Relaxed structures from a DFT study of O at the coherent interface of Cu(111) with two sheets of h-BN

They can include metastable forms and reference structures, such as a clean host or a free molecule. Learned potentials proposed many of the starting structures, and made any amorphous part.

A periodic cell (B24Cu84N24O), relaxed in r2SCAN+rVV10 with the first 36 atoms held:
133
Lattice="7.5523 4.3603 0 -7.5523 4.3603 0 -1.2587 0.7267 21.7757" pbc="T T T"
B -1.233 2.163 15.722
B 1.284 2.163 15.722
N -2.492 2.89 15.715
N 0.026 2.89 15.715
N 2.543 2.89 15.715
B -5.009 4.343 15.722
B -2.492 4.343 15.722
B 0.026 4.343 15.722
B 2.543 4.343 15.722
B 5.06 4.344 15.722
N -6.268 5.07 15.715
N -3.751 5.07 15.715
N -1.233 5.07 15.715
N 1.284 5.07 15.715
N 3.802 5.07 15.715
N 6.319 5.07 15.715
B -3.751 6.523 15.722
B -1.233 6.523 15.722
B 1.284 6.523 15.722
B 3.802 6.523 15.722
N -2.491 7.25 15.715
N 0.026 7.25 15.715
N 2.543 7.25 15.715
B 0.026 8.704 15.722
Cu -2.492 2.89 18.837
Cu 0.026 2.89 18.837
Cu 2.543 2.89 18.837
Cu -6.268 5.07 18.837
Cu -3.751 5.07 18.837
Cu -1.233 5.07 18.837
Cu 1.284 5.07 18.837
Cu 3.802 5.07 18.837
Cu 6.319 5.07 18.837
Cu -2.491 7.25 18.837
Cu 0.026 7.25 18.837
Cu 2.543 7.25 18.837
Cu -2.497 2.893 1.148
Cu 0.021 2.893 1.148
Cu 2.539 2.893 1.148
Cu -6.273 5.072 1.148
Cu -3.757 5.074 1.149
Cu -1.238 5.073 1.148
Cu 1.28 5.072 1.149
Cu 6.315 5.072 1.149
Cu -2.496 7.254 1.148
Cu 2.538 7.252 1.148
Cu 3.798 5.073 1.151
Cu 0.021 7.251 1.151
Cu -1.237 2.165 3.207
Cu 1.282 2.164 3.206
Cu -5.013 4.344 3.209
Cu -2.498 4.347 3.207
Cu 0.022 4.346 3.207
Cu 2.542 4.346 3.206
Cu 5.058 4.344 3.209
Cu -3.753 6.526 3.209
Cu -1.238 6.525 3.209
Cu 1.282 6.526 3.209
Cu 3.798 6.527 3.209
Cu 0.022 8.703 3.206
Cu 0.023 1.434 5.26
Cu -3.753 3.618 5.273
Cu -1.24 3.62 5.261
Cu 1.285 3.62 5.26
Cu 3.799 3.619 5.271
Cu -5.009 5.797 5.267
Cu -2.494 5.798 5.273
Cu 0.022 5.8 5.267
Cu 2.539 5.797 5.271
Cu 5.056 5.798 5.267
Cu -1.236 7.98 5.271
Cu 1.281 7.978 5.271
Cu -1.24 0.72 7.329
Cu -2.493 2.889 7.329
Cu 0.02 2.893 7.297
Cu 2.533 2.889 7.327
Cu -6.272 5.079 7.327
Cu -3.753 5.071 7.321
Cu -1.233 5.072 7.329
Cu 1.271 5.07 7.329
Cu 3.791 5.071 7.322
Cu -2.498 7.255 7.313
Cu 0.019 7.259 7.322
Cu 2.536 7.253 7.313
Cu -1.308 2.131 9.371
Cu 1.346 2.127 9.369
Cu -5.005 4.333 9.358
Cu 5.044 4.333 9.359
Cu -2.524 4.362 9.359
Cu 0.016 4.424 9.371
Cu 2.561 4.361 9.358
Cu -3.74 6.524 9.358
Cu -1.247 6.543 9.359
Cu 1.285 6.543 9.359
Cu 3.778 6.525 9.359
Cu 0.02 8.679 9.358
O 0.023 2.892 10.548
B 0.022 2.892 12.093
N -2.49 4.343 12.422
N 2.534 4.342 12.422
N -7.53 4.352 12.422
B -3.745 5.067 12.44
B 3.789 5.067 12.439
B 0.022 7.263 12.439
B -1.245 0.725 12.457
N -1.256 2.154 12.475
N 1.3 2.154 12.476
B -2.488 2.879 12.457
B 2.532 2.879 12.458
N -5.006 4.342 12.455
N 5.05 4.342 12.454
N 0.022 4.368 12.475
B -6.263 5.086 12.458
B -1.221 5.073 12.457
B 1.265 5.073 12.457
N -3.748 6.521 12.455
N -1.236 6.534 12.454
N 1.28 6.534 12.454
N 3.792 6.521 12.454
B -2.495 7.253 12.451
B 2.54 7.253 12.451
Cu -1.233 2.162 20.871
Cu 1.284 2.163 20.871
Cu -5.01 4.344 20.872
Cu -2.492 4.344 20.872
Cu 0.026 4.343 20.871
Cu 2.544 4.343 20.872
Cu 5.062 4.342 20.872
Cu -3.751 6.524 20.872
Cu -1.232 6.523 20.871
Cu 1.286 6.523 20.872
Cu 3.803 6.523 20.871
Cu 0.026 8.703 20.872

A periodic cell (B24Cu84N24O), relaxed in r2SCAN+rVV10 with the first 36 atoms held:
133
Lattice="7.5523 4.3603 0 -7.5523 4.3603 0 -1.2587 0.7267 21.7757" pbc="T T T"
B -1.233 2.163 15.722
B 1.284 2.163 15.722
N -2.492 2.89 15.715
N 0.026 2.89 15.715
N 2.543 2.89 15.715
B -5.009 4.343 15.722
B -2.492 4.343 15.722
B 0.026 4.343 15.722
B 2.543 4.343 15.722
B 5.06 4.344 15.722
N -6.268 5.07 15.715
N -3.751 5.07 15.715
N -1.233 5.07 15.715
N 1.284 5.07 15.715
N 3.802 5.07 15.715
N 6.319 5.07 15.715
B -3.751 6.523 15.722
B -1.233 6.523 15.722
B 1.284 6.523 15.722
B 3.802 6.523 15.722
N -2.491 7.25 15.715
N 0.026 7.25 15.715
N 2.543 7.25 15.715
B 0.026 8.704 15.722
Cu -2.492 2.89 18.837
Cu 0.026 2.89 18.837
Cu 2.543 2.89 18.837
Cu -6.268 5.07 18.837
Cu -3.751 5.07 18.837
Cu -1.233 5.07 18.837
Cu 1.284 5.07 18.837
Cu 3.802 5.07 18.837
Cu 6.319 5.07 18.837
Cu -2.491 7.25 18.837
Cu 0.026 7.25 18.837
Cu 2.543 7.25 18.837
Cu -2.499 2.894 1.127
Cu 0.021 2.893 1.125
Cu 2.54 2.894 1.13
Cu -6.272 5.072 1.125
Cu -3.756 5.074 1.128
Cu -1.238 5.072 1.128
Cu 1.28 5.071 1.129
Cu 3.797 5.073 1.128
Cu 6.314 5.072 1.125
Cu -2.495 7.253 1.129
Cu 0.021 7.251 1.13
Cu 2.536 7.253 1.128
Cu -1.239 2.166 3.168
Cu 1.282 2.166 3.169
Cu -5.013 4.345 3.177
Cu -2.498 4.347 3.178
Cu 0.022 4.345 3.176
Cu 2.541 4.349 3.179
Cu 5.057 4.345 3.176
Cu -3.752 6.526 3.179
Cu -1.239 6.522 3.179
Cu 1.281 6.524 3.179
Cu 3.796 6.527 3.178
Cu 0.022 8.704 3.169
Cu -2.496 1.441 5.218
Cu 0.022 1.438 5.209
Cu -3.756 3.619 5.232
Cu -1.239 3.617 5.218
Cu 1.284 3.616 5.218
Cu 3.8 3.62 5.232
Cu -5.012 5.802 5.219
Cu -2.495 5.798 5.238
Cu 0.022 5.796 5.232
Cu 2.54 5.799 5.238
Cu -1.233 7.976 5.218
Cu 1.278 7.976 5.219
Cu -1.237 0.714 7.252
Cu -2.508 2.899 7.273
Cu 0.02 2.89 7.252
Cu 2.544 2.897 7.276
Cu -6.277 5.075 7.253
Cu -3.769 5.084 7.269
Cu -1.243 5.058 7.27
Cu 1.282 5.058 7.269
Cu 3.807 5.084 7.27
Cu 0.02 7.246 7.275
Cu -2.483 7.258 7.269
Cu 2.521 7.259 7.269
Cu -1.338 2.224 9.289
Cu 1.373 2.22 9.296
Cu -4.996 4.335 9.293
Cu 5.035 4.336 9.291
Cu -2.52 4.367 9.307
Cu 0.019 4.369 9.291
Cu 2.557 4.366 9.307
Cu -3.73 6.535 9.307
Cu -1.246 6.499 9.307
Cu 1.284 6.499 9.307
Cu 3.767 6.536 9.307
Cu 0.021 8.598 9.296
O 0.011 1.444 10.297
N -3.75 2.165 12.498
B -5.009 2.892 12.49
B -2.486 2.888 12.544
B 2.54 2.888 12.542
N -5.012 4.346 12.507
N -2.491 4.344 12.498
N 0.027 4.34 12.506
N 2.545 4.344 12.497
N 5.065 4.346 12.506
B -3.751 5.071 12.49
B -1.232 5.07 12.49
B 1.285 5.07 12.489
B 3.804 5.071 12.49
N -3.749 6.525 12.497
N -1.232 6.524 12.497
N 1.285 6.524 12.497
B -2.49 7.252 12.489
B 0.027 7.256 12.542
B -1.226 0.714 12.593
B 0.026 2.884 12.593
B -6.273 5.074 12.593
N -1.238 2.167 12.655
N 1.291 2.167 12.65
N 0.027 8.698 12.651
Cu -3.75 2.164 20.861
Cu -1.233 2.163 20.86
Cu 1.284 2.164 20.861
Cu -5.011 4.344 20.861
Cu -2.493 4.342 20.861
Cu 0.027 4.343 20.861
Cu 2.545 4.344 20.861
Cu 5.062 4.342 20.861
Cu -3.75 6.523 20.862
Cu -1.233 6.521 20.861
Cu 1.285 6.523 20.862
Cu 0.025 8.703 20.86

A periodic cell (B24Cu83N24O), relaxed in r2SCAN+rVV10 with the first 36 atoms held:
132
Lattice="7.5523 4.3603 0 -7.5523 4.3603 0 -1.2587 0.7267 21.7757" pbc="T T T"
B -1.233 2.163 15.722
B 1.284 2.163 15.722
N -2.492 2.89 15.715
N 0.026 2.89 15.715
N 2.543 2.89 15.715
B -5.009 4.343 15.722
B -2.492 4.343 15.722
B 0.026 4.343 15.722
B 2.543 4.343 15.722
B 5.06 4.344 15.722
N -6.268 5.07 15.715
N -3.751 5.07 15.715
N -1.233 5.07 15.715
N 1.284 5.07 15.715
N 3.802 5.07 15.715
N 6.319 5.07 15.715
B -3.751 6.523 15.722
B -1.233 6.523 15.722
B 1.284 6.523 15.722
B 3.802 6.523 15.722
N -2.491 7.25 15.715
N 0.026 7.25 15.715
N 2.543 7.25 15.715
B 0.026 8.704 15.722
Cu -2.492 2.89 18.837
Cu 0.026 2.89 18.837
Cu 2.543 2.89 18.837
Cu -6.268 5.07 18.837
Cu -3.751 5.07 18.837
Cu -1.233 5.07 18.837
Cu 1.284 5.07 18.837
Cu 3.802 5.07 18.837
Cu 6.319 5.07 18.837
Cu -2.491 7.25 18.837
Cu 0.026 7.25 18.837
Cu 2.543 7.25 18.837
Cu 0.019 2.89 1.148
Cu 2.539 2.89 1.145
Cu -6.275 5.069 1.146
Cu 1.275 5.07 1.149
Cu 6.311 5.071 1.146
Cu -2.498 7.252 1.15
Cu -2.501 2.893 1.151
Cu -3.755 5.07 1.153
Cu -1.242 5.069 1.152
Cu 3.795 5.073 1.151
Cu 0.016 7.248 1.151
Cu 2.535 7.25 1.151
Cu -3.76 2.172 3.217
Cu -1.243 2.167 3.201
Cu 1.283 2.161 3.2
Cu -5.014 4.343 3.207
Cu -2.499 4.342 3.225
Cu 0.013 4.339 3.208
Cu 2.534 4.342 3.2
Cu 5.052 4.35 3.204
Cu -3.754 6.523 3.21
Cu -1.249 6.518 3.215
Cu 1.27 6.519 3.207
Cu 0.016 8.702 3.199
Cu 0.017 1.444 5.239
Cu 1.274 7.969 5.243
Cu -2.5 1.446 5.266
Cu -3.761 3.628 5.298
Cu -1.236 3.609 5.287
Cu 1.275 3.617 5.257
Cu 3.796 3.623 5.255
Cu -5.014 5.798 5.269
Cu -2.518 5.787 5.304
Cu 0.001 5.787 5.269
Cu 2.531 5.795 5.255
Cu -1.246 7.975 5.255
Cu -1.228 0.729 7.286
Cu -2.503 2.902 7.341
Cu 0.062 2.873 7.336
Cu 2.545 2.908 7.292
Cu -6.3 5.04 7.261
Cu -1.269 5.052 7.348
Cu 1.271 5.068 7.303
Cu 3.799 5.084 7.305
Cu 0.021 7.24 7.294
Cu 2.519 7.243 7.315
Cu -2.493 7.261 7.308
Cu -3.833 5.063 7.403
Cu 1.431 2.012 9.342
Cu -1.189 2.189 9.343
Cu 2.534 4.371 9.326
Cu 5.095 4.414 9.332
Cu -1.187 6.53 9.342
Cu 1.276 6.505 9.313
Cu 3.803 6.519 9.335
Cu 0.011 8.693 9.29
Cu 0.029 4.305 9.354
Cu -2.532 4.352 9.435
Cu -3.631 6.723 9.415
O -4.419 5.033 9.477
B -1.215 0.728 12.411
N -3.734 2.183 12.408
N -1.215 2.182 12.412
N 1.303 2.181 12.409
B -4.993 2.913 12.423
B -2.474 2.909 12.402
B 0.044 2.908 12.401
B 2.562 2.908 12.418
N -7.509 4.362 12.416
N -2.476 4.363 12.405
N 0.043 4.362 12.407
N 2.56 4.362 12.421
N 5.078 4.363 12.428
B -6.247 5.086 12.423
B -3.739 5.088 12.422
B -1.217 5.089 12.404
B 1.302 5.089 12.406
B 3.819 5.089 12.414
N -3.733 6.542 12.433
N -1.216 6.542 12.421
N 1.302 6.543 12.413
B -2.476 7.269 12.422
B 0.043 7.269 12.411
N -4.993 4.361 12.459
Cu -1.233 2.163 20.871
Cu 1.284 2.161 20.873
Cu -5.011 4.342 20.873
Cu -2.494 4.342 20.873
Cu 0.024 4.342 20.873
Cu 2.543 4.343 20.872
Cu 5.061 4.342 20.872
Cu -3.752 6.522 20.874
Cu -1.235 6.522 20.872
Cu 1.282 6.521 20.872
Cu 3.801 6.523 20.872
Cu 0.024 8.701 20.873

A periodic cell (B24Cu84N24O), relaxed in r2SCAN+rVV10 with the first 36 atoms held:
133
Lattice="7.5523 4.3603 0 -7.5523 4.3603 0 -1.2587 0.7267 21.7757" pbc="T T T"
B -1.233 2.163 15.722
B 1.284 2.163 15.722
N -2.492 2.89 15.715
N 0.026 2.89 15.715
N 2.543 2.89 15.715
B -5.009 4.343 15.722
B -2.492 4.343 15.722
B 0.026 4.343 15.722
B 2.543 4.343 15.722
B 5.06 4.344 15.722
N -6.268 5.07 15.715
N -3.751 5.07 15.715
N -1.233 5.07 15.715
N 1.284 5.07 15.715
N 3.802 5.07 15.715
N 6.319 5.07 15.715
B -3.751 6.523 15.722
B -1.233 6.523 15.722
B 1.284 6.523 15.722
B 3.802 6.523 15.722
N -2.491 7.25 15.715
N 0.026 7.25 15.715
N 2.543 7.25 15.715
B 0.026 8.704 15.722
Cu -2.492 2.89 18.837
Cu 0.026 2.89 18.837
Cu 2.543 2.89 18.837
Cu -6.268 5.07 18.837
Cu -3.751 5.07 18.837
Cu -1.233 5.07 18.837
Cu 1.284 5.07 18.837
Cu 3.802 5.07 18.837
Cu 6.319 5.07 18.837
Cu -2.491 7.25 18.837
Cu 0.026 7.25 18.837
Cu 2.543 7.25 18.837
Cu -2.497 2.894 1.126
Cu 0.022 2.895 1.131
Cu 2.539 2.894 1.13
Cu -6.275 5.075 1.129
Cu -3.756 5.073 1.129
Cu -1.238 5.072 1.13
Cu 1.279 5.074 1.129
Cu 3.796 5.073 1.126
Cu 6.314 5.073 1.127
Cu -2.498 7.252 1.131
Cu 0.018 7.254 1.129
Cu 2.535 7.255 1.129
Cu -1.237 2.167 3.171
Cu 1.281 2.166 3.181
Cu -5.016 4.348 3.179
Cu -2.496 4.346 3.178
Cu 2.538 4.346 3.178
Cu 5.056 4.345 3.171
Cu 0.023 4.35 3.181
Cu -3.758 6.523 3.181
Cu -1.237 6.525 3.181
Cu 1.277 6.528 3.179
Cu 3.795 6.528 3.17
Cu 0.021 8.707 3.179
Cu 0.022 1.443 5.221
Cu -3.758 3.618 5.221
Cu -1.234 3.618 5.221
Cu 1.282 3.621 5.234
Cu 3.8 3.617 5.22
Cu -5.014 5.799 5.241
Cu -2.497 5.797 5.234
Cu 0.021 5.8 5.241
Cu 2.538 5.803 5.221
Cu 5.056 5.8 5.211
Cu -1.24 7.977 5.221
Cu 1.278 7.981 5.234
Cu -2.499 2.892 7.254
Cu 0.025 2.898 7.278
Cu 2.551 2.899 7.272
Cu -6.289 5.085 7.273
Cu -3.762 5.06 7.273
Cu -1.237 5.059 7.272
Cu 1.288 5.085 7.273
Cu 3.797 5.076 7.254
Cu 6.309 5.076 7.256
Cu -2.499 7.247 7.278
Cu 0.002 7.26 7.273
Cu 2.526 7.26 7.276
Cu -1.145 2.221 9.299
Cu 1.304 2.176 9.311
Cu 5.054 4.238 9.299
Cu 2.516 4.337 9.295
Cu -5.039 4.368 9.31
Cu -2.5 4.37 9.295
Cu 0.039 4.368 9.31
Cu -3.765 6.5 9.31
Cu -1.235 6.5 9.311
Cu 1.248 6.537 9.31
Cu 3.694 6.585 9.292
Cu 0.037 8.697 9.297
O 5.045 5.806 10.3
N 1.282 2.164 12.495
B 0.019 2.887 12.54
B 2.541 2.891 12.486
N -5.013 4.343 12.495
N -2.494 4.339 12.503
N 0.024 4.343 12.494
N 2.544 4.345 12.504
B -6.272 5.07 12.487
B -3.753 5.069 12.487
B -1.236 5.069 12.486
B 1.283 5.07 12.487
N -3.753 6.523 12.494
N -1.236 6.523 12.494
N 1.281 6.524 12.495
B 2.545 7.247 12.542
B -2.494 7.255 12.54
B 0.022 7.251 12.487
N 0.019 8.706 12.505
N -1.23 2.166 12.649
B -2.495 2.882 12.591
N 5.058 4.337 12.648
B 3.805 5.074 12.591
B 6.31 5.073 12.591
N 3.793 6.527 12.653
Cu -1.234 2.165 20.861
Cu 1.284 2.164 20.863
Cu -5.011 4.343 20.861
Cu -2.49 4.344 20.861
Cu 0.027 4.345 20.861
Cu 2.544 4.343 20.861
Cu 5.059 4.343 20.861
Cu -3.75 6.522 20.861
Cu -1.233 6.524 20.863
Cu 1.284 6.525 20.862
Cu 3.801 6.524 20.861
Cu 0.024 8.705 20.861

A slab (B24Cu84N24O), relaxed in r2SCAN+rVV10 with the first 36 atoms held:
133
Lattice="7.5523 4.3603 0 -7.5523 4.3603 0 0 0 31.69" pbc="T T F"
B -1.234 2.165 9.799
B 1.283 2.165 9.799
N -2.493 2.891 9.792
N 0.024 2.891 9.792
N 2.542 2.891 9.792
B -5.011 4.345 9.799
B -2.493 4.345 9.799
B 0.024 4.345 9.799
B 2.542 4.345 9.799
B 5.059 4.345 9.799
N -6.269 5.071 9.792
N -3.752 5.072 9.792
N -1.234 5.072 9.792
N 1.283 5.072 9.792
N 3.801 5.072 9.792
N 6.318 5.072 9.792
B -3.752 6.525 9.799
B -1.234 6.525 9.799
B 1.283 6.525 9.799
B 3.801 6.525 9.799
N -2.493 7.251 9.792
N 0.024 7.252 9.792
N 2.542 7.252 9.792
B 0.024 8.705 9.799
Cu -2.493 2.891 12.914
Cu 0.024 2.891 12.914
Cu 2.542 2.891 12.914
Cu -6.269 5.071 12.914
Cu -3.752 5.072 12.914
Cu -1.234 5.072 12.914
Cu 1.283 5.072 12.914
Cu 3.801 5.072 12.914
Cu 6.318 5.072 12.914
Cu -2.493 7.251 12.914
Cu 0.024 7.252 12.914
Cu 2.542 7.252 12.914
B -1.229 0.732 6.495
N -3.746 2.186 6.492
N -1.229 2.186 6.492
N 1.289 2.186 6.492
B -5.005 2.912 6.495
B -2.488 2.912 6.495
B 0.03 2.912 6.495
B 2.547 2.912 6.495
N -7.522 4.366 6.492
N -5.005 4.366 6.492
N -2.488 4.366 6.492
N 0.03 4.366 6.492
N 2.547 4.366 6.492
N 5.065 4.366 6.492
B -6.264 5.093 6.495
B -3.746 5.093 6.495
B -1.229 5.093 6.495
B 1.289 5.093 6.495
B 3.806 5.093 6.495
N -3.746 6.546 6.492
N -1.229 6.546 6.492
N 1.289 6.546 6.492
B -2.488 7.273 6.495
B 0.03 7.273 6.495
Cu -1.234 2.164 14.948
Cu 1.286 2.164 14.948
Cu -7.526 4.345 14.949
Cu -5.009 4.346 14.948
Cu -2.491 4.345 14.948
Cu 0.025 4.343 14.947
Cu 2.543 4.345 14.948
Cu 5.061 4.345 14.947
Cu -3.749 6.526 14.947
Cu -1.232 6.525 14.947
Cu 1.284 6.524 14.948
Cu 3.801 6.525 14.947
Cu -2.485 1.44 17
Cu 0.032 1.442 16.998
Cu -6.26 3.62 16.998
Cu -3.743 3.62 16.998
Cu -1.226 3.62 16.999
Cu 1.291 3.621 16.998
Cu 3.809 3.621 16.998
Cu -5.001 5.801 16.998
Cu -2.484 5.801 16.998
Cu 0.033 5.8 17
Cu 2.55 5.801 16.999
Cu -1.227 7.98 16.999
Cu -1.225 0.712 19.053
Cu -5 2.892 19.057
Cu -2.482 2.895 19.055
Cu 0.033 2.895 19.057
Cu 2.549 2.893 19.054
Cu -6.261 5.073 19.052
Cu -3.744 5.072 19.054
Cu -1.227 5.075 19.055
Cu 1.294 5.074 19.055
Cu 3.811 5.071 19.055
Cu -2.486 7.252 19.058
Cu 0.033 7.254 19.053
Cu -3.733 2.162 21.113
Cu -1.222 2.163 21.11
Cu 1.29 2.163 21.111
Cu -7.518 4.346 21.115
Cu -5.005 4.346 21.111
Cu -2.483 4.347 21.111
Cu 2.552 4.346 21.111
Cu 5.073 4.346 21.111
Cu 0.035 4.356 21.113
Cu -3.75 6.522 21.115
Cu -1.223 6.53 21.111
Cu 1.291 6.531 21.11
Cu -3.744 3.624 23.146
Cu -1.22 3.614 23.145
Cu 1.297 3.615 23.146
Cu 3.821 3.624 23.145
Cu -2.473 5.805 23.145
Cu 2.55 5.805 23.145
Cu -2.465 1.432 23.185
Cu 0.037 1.433 23.18
Cu -6.263 3.625 23.18
Cu -5.01 5.794 23.183
Cu 0.038 5.819 23.185
Cu -1.214 7.985 23.181
Cu -4.967 2.878 25.174
Cu -2.488 2.91 25.184
Cu 0.039 2.929 25.174
Cu 2.567 2.911 25.184
Cu -3.718 5.076 25.184
Cu -1.229 5.059 25.184
Cu 1.306 5.059 25.183
Cu 3.797 5.075 25.183
Cu -2.509 7.238 25.175
Cu -1.287 0.751 25.288
Cu -6.184 5.116 25.282
Cu 0.037 7.178 25.288
O -7.505 4.352 26.357

A slab (B24Cu84N24O), relaxed in r2SCAN+rVV10 with the first 36 atoms held:
133
Lattice="7.5523 4.3603 0 -7.5523 4.3603 0 0 0 31.69" pbc="T T F"
B -1.234 2.165 9.799
B 1.283 2.165 9.799
N -2.493 2.891 9.792
N 0.024 2.891 9.792
N 2.542 2.891 9.792
B -5.011 4.345 9.799
B -2.493 4.345 9.799
B 0.024 4.345 9.799
B 2.542 4.345 9.799
B 5.059 4.345 9.799
N -6.269 5.071 9.792
N -3.752 5.072 9.792
N -1.234 5.072 9.792
N 1.283 5.072 9.792
N 3.801 5.072 9.792
N 6.318 5.072 9.792
B -3.752 6.525 9.799
B -1.234 6.525 9.799
B 1.283 6.525 9.799
B 3.801 6.525 9.799
N -2.493 7.251 9.792
N 0.024 7.252 9.792
N 2.542 7.252 9.792
B 0.024 8.705 9.799
Cu -2.493 2.891 12.914
Cu 0.024 2.891 12.914
Cu 2.542 2.891 12.914
Cu -6.269 5.071 12.914
Cu -3.752 5.072 12.914
Cu -1.234 5.072 12.914
Cu 1.283 5.072 12.914
Cu 3.801 5.072 12.914
Cu 6.318 5.072 12.914
Cu -2.493 7.251 12.914
Cu 0.024 7.252 12.914
Cu 2.542 7.252 12.914
N -1.239 2.157 6.494
N 1.278 2.157 6.494
B -2.498 2.884 6.496
B 0.02 2.884 6.496
B 2.537 2.884 6.496
N -5.015 4.337 6.494
N -2.498 4.337 6.494
N 0.02 4.337 6.494
N 2.537 4.337 6.494
N 5.055 4.337 6.494
B -6.274 5.064 6.496
B -3.756 5.064 6.496
B -1.239 5.064 6.496
B 1.278 5.064 6.496
B 3.796 5.064 6.496
B 6.313 5.064 6.496
N -3.756 6.518 6.494
N -1.239 6.518 6.494
N 1.278 6.518 6.494
N 3.796 6.518 6.494
B -2.498 7.244 6.496
B 0.02 7.244 6.496
B 2.537 7.244 6.496
N 0.02 8.698 6.494
Cu -1.235 2.164 14.947
Cu 1.282 2.164 14.948
Cu -5.012 4.345 14.948
Cu -2.494 4.345 14.947
Cu 0.024 4.345 14.947
Cu 2.542 4.346 14.948
Cu 5.059 4.344 14.948
Cu -3.754 6.525 14.948
Cu -1.236 6.525 14.948
Cu 1.283 6.525 14.948
Cu 3.8 6.525 14.947
Cu 0.022 8.704 14.948
Cu -2.489 1.442 16.997
Cu 0.027 1.442 16.998
Cu -6.266 3.622 16.997
Cu -3.747 3.621 16.997
Cu -1.23 3.621 16.999
Cu 1.287 3.621 16.997
Cu 3.805 3.62 16.997
Cu -5.007 5.801 17.002
Cu -2.489 5.8 16.998
Cu 0.028 5.801 16.997
Cu 2.545 5.801 17
Cu -1.231 7.982 17.002
Cu -1.233 0.717 19.056
Cu -5.009 2.894 19.053
Cu -2.491 2.894 19.057
Cu 0.026 2.894 19.057
Cu 2.545 2.894 19.053
Cu -6.267 5.073 19.053
Cu -3.747 5.072 19.056
Cu -1.232 5.074 19.057
Cu 1.283 5.073 19.057
Cu 3.803 5.074 19.053
Cu -2.492 7.255 19.053
Cu 0.027 7.255 19.053
Cu -1.233 2.17 21.12
Cu 1.287 2.166 21.109
Cu -5.006 4.345 21.108
Cu -2.489 4.346 21.12
Cu 0.024 4.346 21.123
Cu 2.54 4.344 21.111
Cu -7.526 4.353 21.109
Cu 5.06 4.351 21.108
Cu -3.745 6.525 21.109
Cu -1.232 6.53 21.109
Cu 1.28 6.527 21.111
Cu 3.798 6.525 21.109
Cu -6.265 3.624 23.14
Cu 3.806 3.622 23.14
Cu -4.997 5.797 23.148
Cu 2.536 5.797 23.147
Cu -1.23 7.994 23.148
Cu -2.495 1.456 23.174
Cu 0.032 1.457 23.176
Cu -3.739 3.61 23.174
Cu -1.231 3.622 23.188
Cu 1.278 3.611 23.177
Cu -2.474 5.798 23.176
Cu 0.014 5.801 23.177
Cu 2.564 2.89 25.18
Cu 6.322 5.048 25.182
Cu -6.251 5.065 25.179
Cu -3.772 5.089 25.182
Cu 1.313 5.091 25.183
Cu 3.79 5.064 25.179
Cu 2.528 7.25 25.18
Cu -2.492 7.274 25.179
Cu 0.032 7.275 25.18
Cu -2.551 2.86 25.301
Cu 0.091 2.866 25.304
Cu -1.225 5.144 25.304
O -1.235 3.62 26.395
